Relaxed structures from a DFT study of S on Si's site at the I3 (T2) stacking fault on (0001) in Si (P63/mmc)

They can include metastable forms, forms that only their symmetry keeps from distorting, and reference structures, such as a clean host or a free molecule. Many lattices were held, and may come from another functional. Learned potentials proposed many of the starting structures, and made any amorphous part.

A periodic cell with the fault and a point defect at one site (1 S and 239 Si atoms), relaxed in r2SCAN:
240
Lattice="11.487 -6.632 0 0 13.264 0 0 0 31.6319" pbc="T T T"
Si 11.484 -6.631 0.021
Si 5.741 -3.315 0.021
Si 9.57 -3.315 0.02
Si 3.826 0.001 0.021
Si 7.655 0.001 0.021
Si 11.484 0.001 0.021
Si 1.912 3.317 0.021
Si 5.74 3.317 0.021
Si 9.57 3.317 0.021
Si 3.826 6.633 0.021
Si 7.655 6.633 0.021
Si 1.912 9.95 0.021
Si 11.486 -6.631 2.39
Si 5.742 -3.315 2.39
Si 9.571 -3.315 2.39
Si 3.827 0.001 2.39
Si 7.656 0.001 2.39
Si 11.485 0.001 2.391
Si 1.913 3.317 2.39
Si 5.742 3.317 2.39
Si 9.571 3.317 2.39
Si 3.827 6.633 2.39
Si 7.657 6.633 2.39
Si 1.913 9.949 2.39
Si 7.657 -4.42 3.19
Si 11.486 -4.42 3.19
Si 1.913 -1.104 3.19
Si 5.742 -1.104 3.19
Si 9.571 -1.104 3.19
Si 3.827 2.212 3.19
Si 7.657 2.212 3.19
Si 1.913 5.528 3.19
Si 5.742 5.528 3.19
Si 9.571 5.528 3.19
Si -0.001 8.844 3.19
Si 3.827 8.844 3.19
Si 7.658 -4.42 5.56
Si 1.915 -1.104 5.56
Si 5.744 -1.104 5.559
Si 9.572 -1.104 5.559
Si 0 2.212 5.56
Si 3.829 2.212 5.56
Si 7.658 2.212 5.56
Si 1.915 5.528 5.559
Si 5.744 5.528 5.56
Si 9.573 5.528 5.56
Si 0 8.843 5.56
Si 3.829 8.844 5.559
Si 5.743 -3.315 6.359
Si 9.572 -3.315 6.359
Si 0 0.001 6.36
Si 3.829 0.001 6.36
Si 7.658 0.001 6.359
Si 1.915 3.317 6.36
Si 5.744 3.317 6.36
Si 9.573 3.317 6.359
Si 0 6.633 6.359
Si 3.83 6.633 6.359
Si 7.658 6.633 6.359
Si 1.914 9.949 6.359
Si 5.745 -3.316 8.727
Si 9.573 -3.314 8.729
Si 0.001 0 8.73
Si 3.832 0 8.73
Si 7.66 0.001 8.728
Si 1.916 3.318 8.73
Si 5.746 3.317 8.73
Si 9.574 3.317 8.728
Si 0.001 6.633 8.727
Si 3.831 6.633 8.728
Si 7.66 6.632 8.728
Si 1.916 9.948 8.729
Si 7.659 -4.421 9.526
Si 1.917 -1.104 9.527
Si 5.747 -1.105 9.529
Si 9.574 -1.103 9.527
Si 0.002 2.212 9.527
Si 3.83 2.211 9.528
Si 7.661 2.212 9.527
Si 1.916 5.529 9.529
Si 5.746 5.529 9.527
Si 9.574 5.528 9.53
Si 0.001 8.843 9.527
Si 3.831 8.843 9.527
Si 7.656 -4.419 11.897
Si 5.745 -1.103 11.903
Si 9.571 -1.103 11.898
Si -0.001 2.214 11.898
Si 3.834 2.213 11.9
Si 7.663 2.214 11.898
Si 1.918 5.525 11.904
Si 5.75 5.529 11.898
Si 9.578 5.529 11.905
Si 0.002 8.839 11.897
Si 3.831 8.839 11.898
Si 1.918 12.156 11.899
Si 5.741 -3.315 12.695
Si 9.569 -3.312 12.692
Si 0.011 0.006 12.69
Si 3.827 0.002 12.688
Si 7.658 0.005 12.696
Si 1.916 3.311 12.689
Si 5.75 3.319 12.692
Si 9.579 3.318 12.696
Si 0.001 6.629 12.695
Si 3.833 6.628 12.696
Si 7.663 6.636 12.695
Si 1.916 9.942 12.692
Si 9.559 -3.307 15.042
Si 3.917 -0.053 15.024
Si 7.654 0.008 15.045
Si 11.485 -0.004 15.043
Si 5.758 3.325 15.042
Si 9.584 3.32 15.044
Si 1.911 3.413 15.027
Si 3.833 6.623 15.045
Si 7.666 6.639 15.044
Si 11.411 6.59 15.03
Si 1.916 9.932 15.042
Si 5.739 9.947 15.043
Si 9.569 -5.509 15.849
Si 7.644 -2.203 15.836
Si 11.47 -2.209 15.849
S 1.916 1.108 15.832
Si 5.75 1.121 15.848
Si 9.576 1.11 15.838
Si 3.845 4.417 15.849
Si 7.674 4.43 15.836
Si 1.914 7.721 15.836
Si 5.748 7.737 15.837
Si 0.014 11.043 15.849
Si 3.823 11.038 15.848
Si 7.655 -2.209 18.207
Si 11.482 -2.199 18.212
Si 5.752 1.106 18.211
Si 9.573 1.108 18.206
Si 3.833 4.431 18.212
Si 7.66 4.424 18.207
Si 11.481 4.414 18.213
Si 1.913 7.736 18.207
Si 5.744 7.739 18.205
Si 9.562 7.738 18.212
Si 3.835 11.047 18.211
Si 1.91 1.106 18.318
Si 9.57 -3.313 19.001
Si 3.841 -0.006 18.986
Si 7.663 -0.001 19.003
Si 11.484 0.008 19.005
Si 1.913 3.334 18.987
Si 5.745 3.318 19.001
Si 9.567 3.313 19.005
Si 3.829 6.639 19.003
Si 7.651 6.631 19.005
Si 11.469 6.624 18.99
Si 1.914 9.947 19.001
Si 5.748 9.944 19.005
Si 11.485 -6.631 21.347
Si 3.823 0.002 21.343
Si 1.911 3.314 21.344
Si 9.567 -3.314 21.352
Si 7.656 0 21.354
Si 11.483 0.002 21.355
Si 5.742 3.318 21.352
Si 9.568 3.316 21.355
Si 3.826 6.634 21.354
Si 7.653 6.632 21.355
Si 1.911 9.946 21.352
Si 5.741 9.947 21.355
Si 11.483 -4.421 22.138
Si 5.742 -1.106 22.143
Si 9.569 -1.104 22.147
Si 3.826 2.211 22.137
Si 7.655 2.211 22.147
Si 11.483 2.211 22.147
Si 1.911 5.53 22.143
Si 5.74 5.528 22.147
Si 9.566 5.526 22.146
Si 3.826 8.843 22.147
Si 7.655 8.843 22.147
Si 1.911 12.159 22.138
Si 7.654 -4.42 24.517
Si 11.484 -4.421 24.511
Si 1.91 -1.104 24.511
Si 5.739 -1.104 24.514
Si 9.568 -1.104 24.517
Si 3.824 2.211 24.51
Si 7.654 2.212 24.517
Si 11.483 2.212 24.517
Si 1.91 5.527 24.514
Si 5.739 5.528 24.517
Si 9.568 5.528 24.515
Si 3.825 8.843 24.517
Si 11.483 -6.631 25.312
Si 5.739 -3.314 25.315
Si 9.569 -3.315 25.314
Si 3.824 0.002 25.312
Si 7.653 0.001 25.315
Si 11.483 0 25.315
Si 1.91 3.316 25.312
Si 5.738 3.317 25.314
Si 9.568 3.317 25.315
Si 3.824 6.632 25.315
Si 7.654 6.633 25.315
Si 1.91 9.95 25.314
Si 11.484 -6.631 27.682
Si 5.74 -3.314 27.684
Si 9.569 -3.315 27.683
Si 3.824 0.002 27.682
Si 7.654 0.001 27.684
Si 11.483 0.001 27.684
Si 1.911 3.317 27.682
Si 5.739 3.317 27.683
Si 9.568 3.317 27.684
Si 3.825 6.633 27.684
Si 7.654 6.633 27.684
Si 1.911 9.95 27.683
Si 7.655 -4.42 28.483
Si 11.484 -4.42 28.483
Si 1.911 -1.104 28.483
Si 5.739 -1.104 28.483
Si 9.569 -1.104 28.483
Si 3.825 2.212 28.483
Si 7.654 2.212 28.483
Si 11.484 2.212 28.483
Si 1.911 5.527 28.483
Si 5.74 5.528 28.483
Si 9.569 5.528 28.483
Si 3.825 8.844 28.483
Si 7.655 -4.42 30.853
Si 11.484 -4.42 30.852
Si 1.912 -1.104 30.853
Si 5.74 -1.104 30.853
Si 9.57 -1.104 30.853
Si 3.826 2.212 30.852
Si 7.655 2.212 30.853
Si 11.484 2.212 30.853
Si 1.912 5.528 30.853
Si 5.741 5.528 30.853
Si 9.57 5.528 30.853
Si 3.826 8.844 30.853

A periodic cell with the fault and a point defect at one site (1 S and 239 Si atoms), relaxed in r2SCAN:
240
Lattice="11.487 -6.632 0 0 13.264 0 0 0 31.6319" pbc="T T T"
Si 5.745 -3.317 0.025
Si 9.574 -3.317 0.025
Si 0.002 -0.001 0.025
Si 3.831 -0.001 0.025
Si 7.659 -0.001 0.025
Si 1.916 3.315 0.025
Si 5.745 3.315 0.025
Si 9.574 3.315 0.025
Si 0.001 6.631 0.025
Si 3.83 6.631 0.025
Si 7.66 6.631 0.025
Si 1.916 9.947 0.025
Si 5.745 -3.317 2.395
Si 9.574 -3.317 2.394
Si 0.002 -0.001 2.394
Si 3.83 -0.001 2.394
Si 7.66 -0.001 2.395
Si 1.916 3.315 2.394
Si 5.745 3.315 2.395
Si 9.574 3.315 2.394
Si 0.002 6.631 2.395
Si 3.831 6.631 2.395
Si 7.66 6.631 2.394
Si 1.916 9.947 2.394
Si 7.66 -4.423 3.195
Si 1.916 -1.106 3.194
Si 5.745 -1.106 3.194
Si 9.574 -1.107 3.194
Si 0.002 2.209 3.194
Si 3.83 2.209 3.195
Si 7.66 2.21 3.194
Si 1.916 5.525 3.194
Si 5.746 5.526 3.194
Si 9.575 5.526 3.194
Si 0.002 8.842 3.195
Si 3.83 8.842 3.194
Si 7.661 -4.423 5.564
Si 1.916 -1.106 5.564
Si 5.745 -1.106 5.564
Si 9.575 -1.107 5.563
Si 0.002 2.209 5.564
Si 3.83 2.209 5.565
Si 7.66 2.21 5.564
Si 1.917 5.525 5.564
Si 5.746 5.526 5.564
Si 9.575 5.526 5.564
Si 0.002 8.843 5.564
Si 3.831 8.842 5.563
Si 5.746 -3.317 6.362
Si 9.575 -3.318 6.365
Si 0.002 -0.001 6.367
Si 3.83 -0.002 6.365
Si 7.66 -0.001 6.362
Si 1.915 3.314 6.365
Si 5.745 3.315 6.362
Si 9.574 3.316 6.365
Si 0.002 6.631 6.362
Si 3.831 6.631 6.362
Si 7.661 6.63 6.365
Si 1.916 9.948 6.365
Si 5.745 -3.317 8.73
Si 9.575 -3.316 8.735
Si 0.002 -0.001 8.738
Si 3.831 -0.002 8.735
Si 7.66 -0.001 8.73
Si 1.915 3.315 8.735
Si 5.745 3.315 8.731
Si 9.573 3.316 8.735
Si 0.002 6.631 8.73
Si 3.83 6.631 8.73
Si 7.66 6.63 8.735
Si 1.917 9.948 8.735
Si 7.66 -4.422 9.529
Si 1.914 -1.105 9.538
Si 5.747 -1.107 9.53
Si 9.574 -1.105 9.53
Si 0.002 2.207 9.538
Si 3.831 2.21 9.529
Si 7.659 2.209 9.53
Si 1.916 5.527 9.53
Si 5.744 5.525 9.53
Si 9.576 5.527 9.538
Si 0.002 8.842 9.529
Si 3.832 8.841 9.53
Si 7.657 -4.421 11.899
Si 1.928 -1.113 11.916
Si 5.751 -1.108 11.899
Si 9.573 -1.1 11.899
Si 0.001 2.223 11.916
Si 3.833 2.211 11.899
Si 7.655 2.206 11.899
Si 1.917 5.532 11.899
Si 5.74 5.524 11.899
Si 9.563 5.519 11.916
Si 0.001 8.839 11.899
Si 3.836 8.838 11.899
Si 0.002 -0.001 12.631
Si 5.745 -3.316 12.698
Si 9.567 -3.31 12.693
Si 3.84 0.001 12.692
Si 7.66 0 12.7
Si 1.922 3.322 12.692
Si 5.745 3.315 12.698
Si 9.571 3.306 12.693
Si 0.002 6.631 12.698
Si 3.831 6.631 12.7
Si 7.651 6.633 12.693
Si 1.919 9.938 12.693
Si 5.76 -3.323 15.048
Si 9.58 -3.299 15.039
S 0.004 -0.001 15.027
Si 3.84 -0.014 15.037
Si 1.909 3.329 15.037
Si 5.733 3.309 15.049
Si 9.56 3.316 15.038
Si 0.003 6.646 15.048
Si 7.653 6.619 15.038
Si 1.935 9.944 15.038
Si 7.659 0 15.051
Si 3.83 6.63 15.051
Si 3.844 -2.217 15.84
Si 7.665 -2.211 15.844
Si 5.74 1.101 15.843
Si 9.574 1.113 15.841
Si 0.003 4.434 15.84
Si 3.824 4.418 15.843
Si 7.65 4.415 15.841
Si 1.918 7.741 15.844
Si 5.752 7.733 15.841
Si 9.476 -5.466 15.869
Si 2.01 1.158 15.865
Si 0.006 10.94 15.867
Si 9.572 -5.525 18.209
Si 3.837 -2.213 18.209
Si 7.664 -2.213 18.209
Si 1.92 1.106 18.207
Si 5.743 1.102 18.209
Si 9.575 1.11 18.209
Si 0.003 4.427 18.21
Si 3.827 4.419 18.209
Si 7.656 4.418 18.21
Si 1.918 7.741 18.209
Si 5.751 7.734 18.209
Si 0.003 11.049 18.208
Si 5.752 -3.319 19.001
Si 9.58 -3.314 19
Si 0.002 -0.001 19
Si 3.831 -0.005 19
Si 7.661 0 18.999
Si 1.913 3.317 19
Si 5.741 3.313 19.001
Si 9.572 3.319 19.001
Si 0.003 6.638 19.002
Si 3.832 6.632 18.999
Si 7.661 6.627 19.001
Si 1.922 9.95 19
Si 5.745 -3.317 21.353
Si 9.576 -3.318 21.353
Si 0.001 -0.001 21.36
Si 3.829 -0.003 21.353
Si 7.66 -0.001 21.351
Si 1.914 3.314 21.353
Si 5.745 3.315 21.353
Si 9.574 3.317 21.353
Si 0.001 6.631 21.353
Si 3.831 6.631 21.351
Si 7.661 6.629 21.354
Si 1.917 9.949 21.353
Si 7.66 -4.423 22.147
Si 5.746 -1.106 22.147
Si 9.574 -1.106 22.147
Si 3.83 2.209 22.147
Si 7.66 2.209 22.147
Si 1.917 5.525 22.147
Si 5.745 5.526 22.147
Si 0.002 8.843 22.146
Si 3.83 8.841 22.147
Si 1.915 -1.106 22.151
Si 0.002 2.209 22.151
Si 9.575 5.526 22.151
Si 7.66 -4.423 24.518
Si 1.916 -1.106 24.521
Si 5.745 -1.106 24.518
Si 9.574 -1.106 24.519
Si 0.002 2.21 24.521
Si 3.83 2.209 24.518
Si 7.66 2.209 24.518
Si 1.916 5.526 24.518
Si 5.745 5.526 24.519
Si 9.574 5.526 24.521
Si 0.002 8.842 24.518
Si 3.831 8.842 24.518
Si 5.745 -3.317 25.317
Si 9.574 -3.317 25.319
Si 0.001 -0.001 25.319
Si 3.831 -0.001 25.319
Si 7.659 -0.001 25.318
Si 1.916 3.315 25.319
Si 5.745 3.315 25.318
Si 9.574 3.314 25.319
Si 0.002 6.631 25.317
Si 3.831 6.631 25.318
Si 7.659 6.631 25.319
Si 1.916 9.947 25.319
Si 5.745 -3.317 27.687
Si 9.574 -3.317 27.688
Si 0.002 -0.001 27.688
Si 3.831 -0.001 27.688
Si 7.659 -0.001 27.687
Si 1.916 3.315 27.688
Si 5.745 3.315 27.687
Si 9.574 3.315 27.688
Si 0.001 6.631 27.687
Si 3.83 6.631 27.688
Si 7.659 6.631 27.688
Si 1.916 9.947 27.688
Si 7.659 -4.422 28.488
Si 1.916 -1.106 28.487
Si 5.745 -1.106 28.487
Si 9.574 -1.106 28.487
Si 0.002 2.21 28.487
Si 3.831 2.21 28.488
Si 7.66 2.21 28.487
Si 1.916 5.526 28.487
Si 5.745 5.526 28.487
Si 9.574 5.526 28.487
Si 0.002 8.842 28.488
Si 3.831 8.842 28.487
Si 7.66 -4.422 30.857
Si 1.916 -1.106 30.857
Si 5.745 -1.106 30.857
Si 9.574 -1.106 30.857
Si 0.002 2.21 30.857
Si 3.831 2.21 30.857
Si 7.66 2.21 30.857
Si 1.916 5.526 30.857
Si 5.745 5.526 30.857
Si 9.574 5.526 30.857
Si 0.002 8.842 30.857
Si 3.831 8.842 30.857

A periodic cell with the fault and a point defect at one site (1 S and 239 Si atoms), relaxed in r2SCAN:
240
Lattice="11.487 -6.632 0 0 13.264 0 0 0 31.6319" pbc="T T T"
Si 9.572 -3.317 0.023
Si 3.829 -0.001 0.023
Si 7.658 -0.002 0.024
Si 1.914 3.314 0.023
Si 5.743 3.315 0.024
Si 9.572 3.314 0.023
Si 0 6.63 0.024
Si 3.829 6.63 0.024
Si 7.658 6.631 0.023
Si 1.914 9.946 0.023
Si 5.743 9.947 0.024
Si 0 13.263 0.024
Si 5.743 -3.317 2.393
Si 9.572 -3.317 2.392
Si 0 -0.001 2.394
Si 3.829 -0.001 2.392
Si 7.658 -0.001 2.393
Si 1.915 3.315 2.392
Si 5.744 3.315 2.393
Si 9.572 3.315 2.392
Si 0 6.631 2.393
Si 3.829 6.631 2.393
Si 7.657 6.631 2.392
Si 1.914 9.947 2.392
Si 7.658 -4.422 3.192
Si 1.915 -1.106 3.192
Si 5.743 -1.106 3.193
Si 9.572 -1.106 3.193
Si 0 2.211 3.192
Si 3.829 2.21 3.192
Si 7.658 2.21 3.193
Si 1.915 5.526 3.193
Si 5.744 5.526 3.193
Si 9.572 5.526 3.192
Si 0 8.842 3.192
Si 3.828 8.842 3.193
Si 7.657 -4.422 5.562
Si 1.914 -1.106 5.561
Si 5.743 -1.105 5.563
Si 9.572 -1.106 5.563
Si 0 2.21 5.561
Si 3.83 2.21 5.562
Si 7.659 2.21 5.563
Si 1.915 5.526 5.563
Si 5.744 5.527 5.563
Si 9.572 5.526 5.561
Si 0 8.842 5.562
Si 3.828 8.842 5.563
Si 5.742 -3.316 6.362
Si 9.572 -3.318 6.362
Si -0.001 -0.001 6.359
Si 3.827 0 6.362
Si 7.657 -0.001 6.364
Si 1.915 3.314 6.362
Si 5.744 3.316 6.363
Si 9.573 3.316 6.362
Si 0 6.631 6.362
Si 3.829 6.631 6.364
Si 7.659 6.632 6.362
Si 1.913 9.948 6.363
Si 9.567 -3.319 8.733
Si 0 0 8.735
Si 3.828 0.003 8.733
Si 7.657 -0.001 8.733
Si 1.918 3.313 8.732
Si 5.748 3.318 8.732
Si 9.576 3.313 8.733
Si -0.001 6.624 8.732
Si 3.828 6.631 8.733
Si 7.658 6.635 8.733
Si 1.909 9.945 8.733
Si 5.737 9.95 8.732
Si 5.739 -1.104 9.529
Si 9.571 -1.11 9.529
Si -0.001 2.215 9.53
Si 3.833 2.212 9.529
Si 7.662 2.211 9.529
Si 11.486 2.203 9.529
Si 1.914 5.521 9.53
Si 5.746 5.528 9.529
Si 9.57 5.524 9.531
Si 3.825 8.843 9.529
Si 7.652 8.844 9.529
Si 1.917 12.156 9.531
Si 11.483 -4.302 11.868
Si 5.736 -1.104 11.896
Si 9.57 -1.111 11.893
Si 3.838 2.215 11.897
Si 7.664 2.211 11.894
Si 11.485 2.195 11.898
Si 1.915 5.518 11.896
Si 5.75 5.529 11.894
Si 9.479 5.469 11.872
Si 3.825 8.841 11.893
Si 7.646 8.846 11.898
Si 2.01 12.095 11.871
Si 9.554 -3.313 12.698
Si 3.835 0.011 12.699
Si 7.657 -0.001 12.685
Si 11.485 -0.017 12.69
Si 1.929 3.315 12.699
Si 5.755 3.321 12.689
Si 9.579 3.3 12.7
Si 3.831 6.63 12.685
Si 7.651 6.642 12.7
Si 1.909 9.928 12.699
Si 5.73 9.952 12.69
S -0.001 13.257 12.704
Si 9.57 -3.31 15.043
Si 3.838 -0.004 15.044
Si 7.658 -0.003 15.036
Si 1.918 3.321 15.044
Si 5.744 3.313 15.039
Si 9.567 3.306 15.045
Si 0 6.629 15.039
Si 3.83 6.629 15.036
Si 7.65 6.628 15.045
Si 1.921 9.937 15.044
Si 5.744 9.945 15.039
Si 0.001 13.259 15.103
Si 7.654 -2.21 15.837
Si 1.925 1.108 15.819
Si 5.749 1.105 15.837
Si 9.571 1.096 15.837
Si 0.001 4.421 15.836
Si 3.834 4.422 15.836
Si 7.657 4.417 15.837
Si 1.916 7.728 15.837
Si 5.738 7.736 15.837
Si 9.563 7.74 15.819
Si 0.001 11.037 15.82
Si 3.832 11.049 15.836
Si 7.657 -2.213 18.208
Si 1.913 1.101 18.198
Si 5.745 1.103 18.208
Si 9.573 1.101 18.208
Si 0 4.418 18.208
Si 3.831 4.419 18.207
Si 7.659 4.418 18.208
Si 1.915 7.732 18.208
Si 5.743 7.735 18.208
Si 9.576 7.733 18.198
Si 0.001 11.052 18.199
Si 3.829 11.05 18.208
Si 9.572 -3.32 18.998
Si 3.829 -0.002 18.998
Si 7.659 -0.003 19.003
Si 1.916 3.312 18.998
Si 5.744 3.313 19.002
Si 9.574 3.312 18.998
Si 0.001 6.628 19.002
Si 3.83 6.629 19.003
Si 7.659 6.63 18.998
Si 1.914 9.944 18.998
Si 5.744 9.945 19.002
Si 0.001 13.261 18.994
Si 9.573 -3.32 21.35
Si 0 13.261 21.349
Si 3.828 -0.002 21.35
Si 7.658 -0.003 21.354
Si 1.914 3.312 21.35
Si 5.744 3.313 21.353
Si 9.574 3.314 21.35
Si 0 6.629 21.353
Si 3.829 6.629 21.354
Si 7.659 6.63 21.35
Si 1.914 9.946 21.35
Si 5.743 9.945 21.353
Si 5.742 -1.108 22.147
Si 9.573 -1.109 22.146
Si 0 2.207 22.146
Si 3.829 2.208 22.147
Si 7.659 2.208 22.147
Si 1.915 5.523 22.147
Si 5.745 5.524 22.147
Si 9.573 5.524 22.146
Si 0 8.84 22.147
Si 3.828 8.84 22.147
Si 7.658 8.84 22.147
Si 1.914 12.156 22.146
Si 5.743 -1.107 24.518
Si 9.573 -1.108 24.518
Si 0 2.208 24.517
Si 3.829 2.208 24.518
Si 7.659 2.208 24.518
Si 1.915 5.524 24.518
Si 5.744 5.525 24.518
Si 9.573 5.524 24.517
Si 0 8.84 24.518
Si 3.829 8.84 24.518
Si 7.658 8.84 24.518
Si 1.914 12.156 24.517
Si 9.573 -3.319 25.317
Si 3.829 -0.003 25.317
Si 7.658 -0.003 25.317
Si 1.914 3.313 25.317
Si 5.744 3.313 25.317
Si 9.572 3.314 25.317
Si 0 6.629 25.317
Si 3.829 6.629 25.317
Si 7.658 6.629 25.317
Si 1.914 9.946 25.317
Si 5.743 9.945 25.317
Si 0 13.261 25.317
Si 9.572 -3.318 27.686
Si 3.829 -0.002 27.686
Si 7.658 -0.002 27.686
Si 1.914 3.314 27.686
Si 5.743 3.314 27.686
Si 9.572 3.314 27.687
Si 0 6.63 27.686
Si 3.829 6.63 27.686
Si 7.658 6.63 27.686
Si 1.914 9.946 27.687
Si 5.743 9.946 27.686
Si 0 13.262 27.686
Si 5.743 -1.107 28.486
Si 9.573 -1.107 28.486
Si 0 2.209 28.486
Si 3.829 2.209 28.486
Si 7.658 2.209 28.486
Si 1.914 5.525 28.486
Si 5.744 5.525 28.486
Si 9.573 5.525 28.486
Si 0 8.841 28.486
Si 3.829 8.841 28.486
Si 7.658 8.841 28.486
Si 1.914 12.157 28.486
Si 5.743 -1.107 30.856
Si 9.572 -1.107 30.855
Si 0 2.209 30.856
Si 3.829 2.209 30.855
Si 7.658 2.209 30.856
Si 1.914 5.525 30.856
Si 5.743 5.525 30.856
Si 9.573 5.525 30.856
Si 0 8.841 30.856
Si 3.829 8.841 30.856
Si 7.658 8.841 30.855
Si 1.914 12.157 30.856
